Relaxed structures from a DFT study of a free-standing (011) film of 8 cation layers cut from monoclinic (P21/c) HfO2; with 3 HCl taken up on each face per 37 Å² cell

They can include metastable forms, forms that only their symmetry keeps from distorting, and reference structures, such as a clean host or a free molecule. Many lattices were held, and may come from another functional. Learned potentials proposed many of the starting structures, and made any amorphous part.

A film (6 Cl, 6 H, 16 Hf and 32 O atoms), relaxed in r2SCAN+rVV10:
60
Lattice="5.0868 0 0 0.8486 7.3276 0 0 0 33" pbc="T T F"
Cl 5.166 6.08 7.009
H 1.106 6.884 7.118
Cl 1.431 1.057 7.859
Cl 2.928 4.087 7.959
H 4.549 7.068 8.907
H 5.088 2.939 9.132
O 3.467 0.045 9.806
O 0.529 2.928 9.948
Hf 2.176 4.406 10.164
O 1.584 6.346 10.245
Hf 1.675 0.94 10.286
O 2.84 2.552 10.917
O 3.887 4.881 11.044
Hf 5.074 6.463 11.577
O 0.17 1.087 11.834
Hf 4.562 3.068 11.94
O 1.05 4.528 12.041
O 2.51 0.141 12.131
O 3.415 3.636 13.491
O 5.69 6.496 13.621
Hf 1.327 0.638 13.703
O 0.643 2.656 13.808
Hf 1.707 4.602 14.063
O 2.906 6.165 14.584
O 3.018 1.2 14.707
Hf 4.186 2.754 15.292
O 5.237 4.697 15.532
Hf 4.612 6.73 15.569
O 0.241 0.87 15.683
O 2.46 3.721 15.857
O 3.447 7.267 17.143
O 4.818 2.79 17.316
Hf 1.295 4.257 17.43
O 5.757 6.291 17.468
Hf 0.873 0.906 17.707
O 2.041 2.46 18.293
O 3.002 4.822 18.414
Hf 4.2 6.386 18.937
O 4.416 1.004 19.192
Hf 3.732 3.022 19.296
O 5.305 4.492 19.378
O 1.643 0.024 19.509
O 2.549 3.519 20.869
O 4.858 6.459 20.958
Hf 0.498 0.592 21.06
O 4.889 2.573 21.166
Hf 0.834 4.524 21.423
O 2.02 6.106 21.956
O 2.22 1.108 22.082
Hf 3.384 2.72 22.713
O 4.323 4.641 22.754
Hf 3.732 6.582 22.835
O 4.53 0.732 23.051
O 1.592 3.614 23.194
H 5.059 0.721 23.868
H 1.357 3.918 24.092
Cl 2.979 6.901 25.04
Cl 3.63 2.601 25.14
H 4.799 4.106 25.884
Cl 0.738 4.912 25.991

A film (6 Cl, 6 H, 16 Hf and 32 O atoms), relaxed in r2SCAN+rVV10:
60
Lattice="5.0868 0 0 0.8486 7.3276 0 0 0 33.4" pbc="T T F"
Cl 5.208 6.068 7.012
H 1.148 6.872 7.119
Cl 1.47 1.046 7.877
Cl 2.971 4.076 7.976
H 4.591 7.053 8.923
H 5.129 2.923 9.149
O 3.506 0.025 9.822
O 0.571 2.913 9.966
Hf 2.217 4.39 10.182
Hf 1.717 0.925 10.303
O 1.624 6.33 10.263
O 2.882 2.535 10.932
O 3.927 4.866 11.064
Hf 5.114 6.447 11.594
O 0.211 1.071 11.85
Hf 4.602 3.052 11.957
O 2.552 0.126 12.147
O 1.09 4.511 12.059
O 3.454 3.616 13.508
O 5.73 6.479 13.639
Hf 1.367 0.621 13.72
O 0.683 2.639 13.826
Hf 1.748 4.585 14.08
O 2.947 6.148 14.599
O 3.057 1.182 14.726
Hf 4.225 2.736 15.31
O 5.277 4.679 15.549
Hf 4.652 6.712 15.587
O 0.281 0.852 15.701
O 2.501 3.705 15.875
O 3.484 7.246 17.16
O 4.857 2.773 17.334
Hf 1.334 4.24 17.448
O 5.796 6.273 17.485
Hf 0.911 0.889 17.726
O 2.08 2.442 18.308
O 3.038 4.805 18.435
Hf 4.238 6.368 18.953
O 4.454 0.986 19.207
Hf 3.769 3.004 19.316
O 5.342 4.475 19.397
O 1.684 0.009 19.53
O 2.584 3.498 20.887
O 4.895 6.446 20.976
Hf 0.536 0.575 21.08
O 4.926 2.551 21.182
Hf 0.874 4.5 21.439
O 2.054 6.085 21.981
O 2.248 1.085 22.117
Hf 3.424 2.698 22.742
O 4.363 4.623 22.755
Hf 3.775 6.556 22.837
O 4.567 0.706 23.063
O 1.628 3.591 23.216
H 5.06 0.74 23.898
H 1.336 3.789 24.124
Cl 3.758 2.621 25.121
Cl 3.147 6.806 25.108
Cl 0.91 4.504 26.297
H 2.018 5.154 26.388

A film (6 Cl, 6 H, 16 Hf and 32 O atoms), relaxed in r2SCAN+rVV10:
60
Lattice="5.0868 0 0 0.8486 7.3276 0 0 0 33.8" pbc="T T F"
H 3.931 5.826 7.016
Cl 5.037 6.477 7.111
Cl 1.335 1.031 8.297
Cl 2.838 4.152 8.317
H 4.62 7.194 9.292
H 5.132 2.916 9.522
O 3.479 0.063 10.199
O 0.542 2.949 10.355
Hf 2.184 4.423 10.579
Hf 1.683 0.955 10.675
O 1.593 6.355 10.659
O 2.859 2.567 11.305
O 3.904 4.894 11.436
Hf 5.083 6.48 11.977
O 0.182 1.101 12.234
Hf 4.573 3.078 12.338
O 1.063 4.536 12.441
O 2.522 0.15 12.529
O 3.426 3.648 13.888
O 5.702 6.506 14.02
Hf 1.339 0.65 14.1
O 0.654 2.668 14.208
Hf 1.718 4.613 14.464
O 2.916 6.177 14.985
O 3.03 1.211 15.103
Hf 4.197 2.765 15.69
O 5.247 4.708 15.931
Hf 4.624 6.742 15.968
O 0.251 0.882 16.082
O 2.47 3.731 16.255
O 3.458 7.281 17.541
O 4.828 2.802 17.714
Hf 1.305 4.269 17.829
O 5.768 6.303 17.865
Hf 0.883 0.919 18.106
O 2.05 2.473 18.694
O 3.013 4.835 18.811
Hf 4.21 6.399 19.333
O 4.426 1.017 19.588
Hf 3.741 3.035 19.696
O 5.314 4.506 19.777
O 1.653 0.035 19.908
O 2.558 3.534 21.267
O 4.867 6.477 21.355
Hf 0.508 0.607 21.459
O 4.899 2.584 21.562
Hf 0.846 4.532 21.819
O 2.024 6.118 22.363
O 2.222 1.118 22.491
Hf 3.396 2.73 23.121
O 4.335 4.657 23.137
Hf 3.745 6.589 23.217
O 4.538 0.737 23.442
O 1.599 3.621 23.596
H 5.034 0.77 24.276
H 1.308 3.818 24.504
Cl 3.736 2.655 25.5
Cl 3.099 6.851 25.481
Cl 0.883 4.537 26.687
H 1.99 5.186 26.784
